Relaxed structures: I41/amd ScVO4(101) on P-4m2 HgCdTe2(100) [zincblende (110)]

2 cells of ScVO4(101) on 2 of HgCdTe2(100), with [010] along [001]; the film is strained by +1.0% and −3.2% in the plane and +1.2% along its normal. The learned potential PET-MAD placed the film on the substrate, for up to three pairs of terminations. DFT then relaxed up to 6 Å on each side of the interface, with the rest of the substrate held and the rest of the film rigid, and the same atoms of each slab alone.

The interface (10 Cd, 10 Hg, 64 O, 16 Sc, 20 Te and 16 V atoms), relaxed in r2SCAN+rVV10:
136
Lattice="0 6.5552 0 -9.2178 0 0 0 0 53.76" pbc="T T F"
Te -6.916 4.779 6.745
Te -2.307 4.779 6.745
Hg -4.61 6.106 7.543
Hg -0.001 6.106 7.543
Cd -6.911 3.359 9.185
Cd -2.302 3.359 9.185
Te -9.216 1.704 9.287
Te -4.607 1.704 9.287
Hg -4.609 0 11.567
Hg 0 0 11.567
Te -6.913 4.909 11.567
Te -2.304 4.909 11.567
Te -4.609 1.646 13.872
Te 0 1.646 13.872
Cd -6.913 3.278 13.872
Cd -2.304 3.278 13.872
Hg -4.609 0 16.176
Hg 0 0 16.176
Te -6.913 4.909 16.176
Te -2.304 4.909 16.176
Te -4.609 1.646 18.48
Te 0 1.646 18.48
Cd -6.913 3.278 18.48
Cd -2.304 3.278 18.48
Hg -4.609 0 20.785
Hg 0 0 20.785
Te -6.913 4.909 20.785
Te -2.304 4.909 20.785
Te -4.609 1.646 23.089
Te 0 1.646 23.089
Cd -6.913 3.278 23.089
Cd -2.304 3.278 23.089
Te -2.373 5 25.298
Hg -4.717 0.128 25.421
Hg -9.188 6.466 25.36
Te -6.883 4.838 25.5
Cd -2.329 3.09 27.251
Cd -6.806 2.828 27.535
Te -0.045 1.541 27.695
Te -4.466 1.384 27.836
O -6.676 3.36 29.926
O -1.98 3.845 29.935
O -6.673 0.685 30.167
O -1.977 6.526 30.162
Sc -1.585 1.915 30.333
Sc -6.252 5.291 30.343
O -3.829 1.994 30.688
O -4.321 5.193 30.744
O -8.47 5.255 30.682
V -2.608 5.151 30.868
V -7.226 2.058 30.957
O -8.938 2.024 31.125
V -3.661 1.95 32.315
V -8.272 5.269 32.307
O -1.934 1.943 32.411
O -6.521 5.241 32.363
O -6.801 2.074 32.6
O -2.348 5.141 32.58
O -9.044 0.004 33.103
O -4.432 0.632 33.08
O -4.409 3.251 33.127
O -9.033 3.979 33.118
Sc -0.145 1.992 33.462
Sc -4.737 5.222 33.505
Sc -1.169 5.235 34.401
Sc -5.737 1.961 34.45
O -1.477 0.668 34.883
O -1.44 3.241 34.876
O -6.067 3.953 34.88
O -6.054 6.517 34.871
O -8.044 1.955 35.092
O -3.428 5.234 35.093
O -3.906 1.985 35.597
O -8.515 5.263 35.597
V -2.221 1.963 35.695
V -6.83 5.241 35.695
V -7.837 1.968 36.789
V -3.228 5.246 36.789
O -6.151 1.94 36.883
O -1.542 5.218 36.883
O -1.951 1.959 37.373
O -6.559 5.237 37.373
O -8.582 3.251 37.639
O -3.973 6.529 37.639
O -8.56 0.689 37.655
O -3.951 3.966 37.655
Sc -4.326 1.967 38.017
Sc -8.935 5.244 38.017
Sc -0.657 1.964 39.066
Sc -5.266 5.241 39.066
O -5.613 0.681 39.445
O -5.636 3.24 39.421
O -1.004 3.958 39.445
O -1.027 6.518 39.421
O -3.029 1.973 39.709
O -7.638 5.25 39.709
O -8.046 1.985 40.194
O -3.437 5.263 40.194
V -6.361 1.963 40.292
V -1.752 5.241 40.292
V -2.759 1.968 41.385
V -7.368 5.246 41.385
O -1.073 1.94 41.479
O -5.682 5.218 41.479
O -6.091 1.959 41.969
O -1.482 5.237 41.969
O -3.523 0.685 42.213
O -3.506 3.257 42.219
O -8.132 3.962 42.213
O -8.115 6.534 42.219
Sc -8.398 1.969 42.707
Sc -3.789 5.247 42.707
Sc -4.841 1.962 43.585
Sc -0.232 5.239 43.585
O -0.491 0.668 44.036
O -0.496 3.254 44.028
O -5.1 3.946 44.036
O -5.104 6.531 44.028
O -7.178 1.969 44.482
O -2.569 5.246 44.482
O -3.048 1.954 44.695
O -7.657 5.231 44.695
V -1.3 1.961 44.8
V -5.909 5.238 44.8
V -7.004 1.961 46.222
V -2.395 5.238 46.222
O -5.307 1.95 46.399
O -1.156 1.965 46.429
O -5.765 5.243 46.429
O -0.698 5.228 46.399
Sc -3.36 1.959 46.709
Sc -7.969 5.237 46.709
O -3.034 0.021 47.03
O -7.661 0.625 47.019
O -7.643 3.298 47.03
O -3.052 3.903 47.019

The strained slab of I41/amd ScVO4(101) alone (64 O, 16 Sc and 16 V atoms), relaxed in r2SCAN+rVV10:
96
Lattice="0 6.5552 0 -9.2178 0 0 0 0 30.24" pbc="T T F"
O -1.94 0.013 6.657
O -6.548 0.618 6.654
O -6.549 3.29 6.657
O -1.937 3.897 6.652
Sc -1.629 1.955 6.946
Sc -6.238 5.232 6.945
O -3.825 1.956 7.243
O -8.434 5.232 7.244
O -8.905 1.953 7.316
O -4.296 5.23 7.312
V -7.199 1.953 7.458
V -2.59 5.231 7.457
V -3.675 1.957 8.872
V -8.284 5.234 8.872
O -1.928 1.959 8.973
O -6.537 5.236 8.972
O -7.007 1.95 9.191
O -2.399 5.227 9.189
O -4.472 0.657 9.639
O -4.483 3.251 9.639
O -9.081 3.935 9.64
O -9.091 6.529 9.638
Sc -0.123 1.954 10.082
Sc -4.732 5.232 10.082
Sc -5.802 1.951 10.966
Sc -1.193 5.229 10.966
O -1.468 0.664 11.465
O -1.443 3.234 11.463
O -6.077 3.942 11.465
O -6.051 6.511 11.463
O -8.046 1.945 11.677
O -3.437 5.223 11.676
O -3.914 1.978 12.183
O -8.523 5.255 12.183
V -2.229 1.956 12.281
V -6.838 5.233 12.281
V -7.844 1.961 13.375
V -3.236 5.238 13.375
O -6.159 1.933 13.469
O -1.55 5.21 13.469
O -1.958 1.952 13.959
O -6.567 5.229 13.959
O -8.568 0.681 14.241
O -8.59 3.243 14.225
O -3.959 3.959 14.241
O -3.981 6.521 14.225
Sc -4.334 1.959 14.603
Sc -8.943 5.237 14.603
Sc -0.665 1.956 15.653
Sc -5.274 5.234 15.653
O -5.62 0.673 16.031
O -5.644 3.233 16.008
O -1.012 3.951 16.031
O -1.035 6.51 16.008
O -3.037 1.965 16.295
O -7.646 5.243 16.295
O -8.054 1.978 16.78
O -3.445 5.255 16.78
V -6.369 1.956 16.878
V -1.76 5.233 16.878
V -2.767 1.961 17.972
V -7.376 5.238 17.972
O -1.081 1.933 18.066
O -5.69 5.21 18.066
O -6.098 1.952 18.556
O -1.49 5.229 18.556
O -3.531 0.677 18.799
O -3.514 3.249 18.805
O -8.14 3.955 18.799
O -8.123 6.527 18.805
Sc -8.406 1.962 19.294
Sc -3.797 5.239 19.294
Sc -4.849 1.954 20.172
Sc -0.24 5.232 20.172
O -0.499 0.66 20.623
O -0.503 3.246 20.614
O -5.108 3.938 20.623
O -5.112 6.524 20.614
O -7.185 1.961 21.068
O -2.576 5.239 21.068
O -3.056 1.946 21.281
O -7.665 5.224 21.281
V -1.308 1.953 21.387
V -5.917 5.231 21.387
V -7.011 1.953 22.809
V -2.403 5.231 22.809
O -5.315 1.942 22.985
O -1.164 1.958 23.015
O -5.773 5.235 23.015
O -0.706 5.22 22.985
Sc -3.368 1.952 23.295
Sc -7.977 5.229 23.295
O -3.042 0.013 23.616
O -7.668 0.618 23.605
O -7.651 3.291 23.616
O -3.06 3.896 23.605

The interface (10 Cd, 10 Hg, 64 O, 16 Sc, 20 Te and 16 V atoms), relaxed in r2SCAN+rVV10:
136
Lattice="0 6.5552 0 -9.2178 0 0 0 0 53.76" pbc="T T F"
Te -9.214 1.51 6.64
Te -4.606 1.51 6.64
Cd -6.91 2.846 7.46
Cd -2.301 2.846 7.46
Hg -9.215 0.12 9.063
Hg -4.606 0.12 9.063
Te -6.912 4.975 9.231
Te -2.304 4.975 9.231
Te -4.609 1.646 11.485
Te 0 1.646 11.485
Cd -6.913 3.278 11.485
Cd -2.304 3.278 11.485
Hg -4.609 0 13.79
Hg 0 0 13.79
Te -6.913 4.909 13.79
Te -2.304 4.909 13.79
Te -4.609 1.646 16.094
Te 0 1.646 16.094
Cd -6.913 3.278 16.094
Cd -2.304 3.278 16.094
Hg -4.609 0 18.399
Hg 0 0 18.399
Te -6.913 4.909 18.399
Te -2.304 4.909 18.399
Te -4.609 1.646 20.703
Te 0 1.646 20.703
Cd -6.913 3.278 20.703
Cd -2.304 3.278 20.703
Hg -4.609 0 23.008
Hg 0 0 23.008
Te -6.913 4.909 23.008
Te -2.304 4.909 23.008
Te -0.032 1.727 25.23
Te -4.597 1.636 25.346
Cd -6.896 3.273 25.343
Cd -2.353 3.363 25.366
Hg -0.043 6.169 26.977
Hg -4.511 6.059 27.197
Te -6.932 4.816 27.694
Te -2.22 4.696 27.798
O -4.289 0.087 30.074
O -8.801 0.661 30.104
O -8.834 3.341 30.206
O -4.297 3.966 30.19
Sc -3.895 2.019 30.445
Sc -8.452 5.283 30.441
O -6.104 2.01 30.764
O -1.955 1.984 30.821
O -1.463 5.324 30.751
V -0.241 1.976 30.962
V -4.853 5.327 31.023
O -6.571 5.32 31.155
V -5.918 2.024 32.391
V -1.313 5.291 32.383
O -4.168 2.008 32.462
O -8.8 5.29 32.495
O -0.002 1.97 32.679
O -4.463 5.338 32.684
O -2.069 0.035 33.188
O -6.686 0.734 33.192
O -6.695 3.318 33.178
O -2.075 3.975 33.156
Sc -7 5.303 33.55
Sc -2.374 2.008 33.59
Sc -8.032 2.01 34.489
Sc -3.388 5.289 34.526
O -8.302 0.016 34.963
O -3.71 0.726 34.966
O -3.688 3.289 34.957
O -8.33 4 34.964
O -1.07 2.007 35.176
O -5.685 5.282 35.173
O -6.157 2.037 35.681
O -1.549 5.315 35.681
V -4.472 2.015 35.779
V -9.081 5.293 35.779
V -0.87 2.02 36.873
V -5.479 5.297 36.873
O -8.402 1.992 36.966
O -3.793 5.269 36.966
O -4.202 2.011 37.456
O -8.811 5.288 37.456
O -6.224 0.025 37.723
O -1.593 0.741 37.738
O -1.616 3.303 37.723
O -6.202 4.018 37.738
Sc -6.577 2.018 38.101
Sc -1.968 5.296 38.101
Sc -2.908 2.015 39.15
Sc -7.517 5.293 39.15
O -3.278 0.014 39.505
O -7.864 0.732 39.529
O -7.887 3.292 39.505
O -3.255 4.01 39.529
O -5.281 2.025 39.792
O -0.672 5.302 39.792
O -1.08 2.037 40.277
O -5.689 5.315 40.277
V -8.612 2.015 40.376
V -4.003 5.293 40.376
V -5.01 2.02 41.469
V -0.401 5.297 41.469
O -3.324 1.992 41.563
O -7.933 5.269 41.563
O -8.342 2.011 42.053
O -3.733 5.288 42.053
O -1.148 0.031 42.303
O -5.774 0.736 42.297
O -5.757 3.308 42.303
O -1.165 4.014 42.297
Sc -1.432 2.021 42.791
Sc -6.041 5.298 42.791
Sc -7.092 2.013 43.669
Sc -2.483 5.291 43.669
O -7.356 0.028 44.112
O -2.742 0.72 44.12
O -2.747 3.305 44.112
O -7.351 3.997 44.12
O -0.211 2.02 44.566
O -4.82 5.298 44.566
O -5.299 2.005 44.779
O -0.69 5.283 44.779
V -3.551 2.012 44.884
V -8.16 5.29 44.884
V -0.037 2.012 46.306
V -4.646 5.29 46.306
O -7.559 2.002 46.483
O -3.407 2.017 46.513
O -8.016 5.295 46.513
O -2.95 5.279 46.483
Sc -5.612 2.011 46.792
Sc -1.003 5.288 46.792
O -5.285 0.072 47.113
O -0.694 0.677 47.102
O -0.676 3.35 47.113
O -5.303 3.955 47.102
